Relaxed structures: CuFeSb

Films of CuFeSb with (100) faces were cut to different thicknesses. Each has the bulk's composition, and bare surfaces. The in-plane lattice was held at the bulk's, and all atoms relaxed.

CuFeSb (P4/nmm), spin-polarized, relaxed in r2SCAN:
{"group": "P4/nmm", "origin": 2, "cell": {"a": 3.873, "c": 6.379}, "sites": [["Cu", "2c", 0.25, 0.25, 0.7226], ["Fe", "2a", 0.25, 0.75, 0], ["Sb", "2c", 0.25, 0.25, 0.303]]}

The (100) surface of CuFeSb (P4/nmm), 3.8 Å film, spin-polarized, relaxed in r2SCAN:
6
Lattice="3.8727 0 0 0 6.3787 0 0 0 14.923" pbc="T T F"
Sb 0 1.696 5.966
Fe 1.936 6.166 6.8
Cu 0 4.025 7.288
Cu 1.936 2.354 7.635
Fe 0 0.213 8.123
Sb 1.936 4.683 8.957

The (100) surface of CuFeSb (P4/nmm), 3.8 Å film, spin-polarized, relaxed in PBEsol:
6
Lattice="3.8458 0 0 0 6.1999 0 0 0 14.923" pbc="T T F"
Sb 0 1.592 5.996
Fe 1.923 6.104 6.79
Cu 0 3.937 7.21
Cu 1.923 2.263 7.713
Fe 0 0.096 8.133
Sb 1.923 4.607 8.927

The (100) surface of CuFeSb (P4/nmm), 5.8 Å film, spin-polarized, relaxed in r2SCAN:
9
Lattice="3.8727 0 0 0 6.3787 0 0 0 16.8461" pbc="T T F"
Sb 0 1.855 6.319
Fe 1.936 0.053 6.718
Cu 0 4.537 6.67
Fe 0 0.076 8.423
Cu 1.936 1.913 8.423
Sb 1.936 4.419 8.423
Fe 1.936 0.053 10.128
Cu 0 4.537 10.176
Sb 0 1.855 10.527

The (100) surface of CuFeSb (P4/nmm), 5.8 Å film, spin-polarized, relaxed in PBEsol:
9
Lattice="3.8458 0 0 0 6.1999 0 0 0 16.8461" pbc="T T F"
Sb 0 1.78 6.35
Cu 0 4.444 6.62
Fe 1.923 0.063 6.757
Fe 0 0.034 8.423
Cu 1.923 1.842 8.423
Sb 1.923 4.308 8.423
Fe 1.923 0.063 10.089
Cu 0 4.444 10.227
Sb 0 1.78 10.496

The (100) surface of CuFeSb (P4/nmm), 7.7 Å film, spin-polarized, relaxed in r2SCAN:
12
Lattice="3.8727 0 0 0 6.3787 0 0 0 18.7691" pbc="T T F"
Sb 0 1.795 6.3
Cu 0 4.469 6.666
Fe 1.936 6.327 6.717
Fe 0 0.011 8.438
Cu 1.936 1.818 8.368
Sb 1.936 4.398 8.467
Sb 0 1.981 10.302
Fe 1.936 6.368 10.331
Cu 0 4.561 10.401
Fe 0 0.051 12.052
Cu 1.936 1.91 12.103
Sb 1.936 4.583 12.469

The (100) surface of CuFeSb (P4/nmm), 7.7 Å film, spin-polarized, relaxed in PBEsol:
12
Lattice="3.8458 0 0 0 6.1999 0 0 0 18.7691" pbc="T T F"
Sb 0 1.688 6.293
Cu 0 4.319 6.674
Fe 1.923 6.161 6.755
Cu 1.923 1.749 8.368
Fe 0 6.179 8.392
Sb 1.923 4.307 8.523
Sb 0 1.893 10.246
Fe 1.923 0.021 10.377
Cu 0 4.451 10.401
Fe 0 0.039 12.015
Cu 1.923 1.881 12.095
Sb 1.923 4.512 12.476

The (100) surface of CuFeSb (P4/nmm), 9.6 Å film, spin-polarized, relaxed in r2SCAN:
15
Lattice="3.8727 0 0 0 6.3787 0 0 0 20.6921" pbc="T T F"
Sb 0 1.842 6.316
Cu 0 4.503 6.674
Fe 1.936 6.362 6.707
Fe 0 0.057 8.42
Cu 1.936 1.861 8.351
Sb 1.936 4.432 8.459
Fe 1.936 0.06 10.346
Sb 0 1.971 10.346
Cu 0 4.668 10.346
Sb 1.936 4.432 12.233
Fe 0 0.057 12.273
Cu 1.936 1.861 12.341
Cu 0 4.503 14.018
Fe 1.936 6.362 13.985
Sb 0 1.842 14.376

The (100) surface of CuFeSb (P4/nmm), 9.6 Å film, spin-polarized, relaxed in PBEsol:
15
Lattice="3.8458 0 0 0 6.1999 0 0 0 20.6921" pbc="T T F"
Sb 0 1.76 6.327
Cu 0 4.413 6.639
Fe 1.923 0.025 6.756
Fe 0 0.032 8.421
Cu 1.923 1.788 8.401
Sb 1.923 4.331 8.466
Fe 1.923 0.042 10.346
Sb 0 1.874 10.346
Cu 0 4.54 10.346
Sb 1.923 4.331 12.226
Fe 0 0.032 12.271
Cu 1.923 1.788 12.292
Fe 1.923 0.025 13.937
Cu 0 4.413 14.053
Sb 0 1.76 14.365
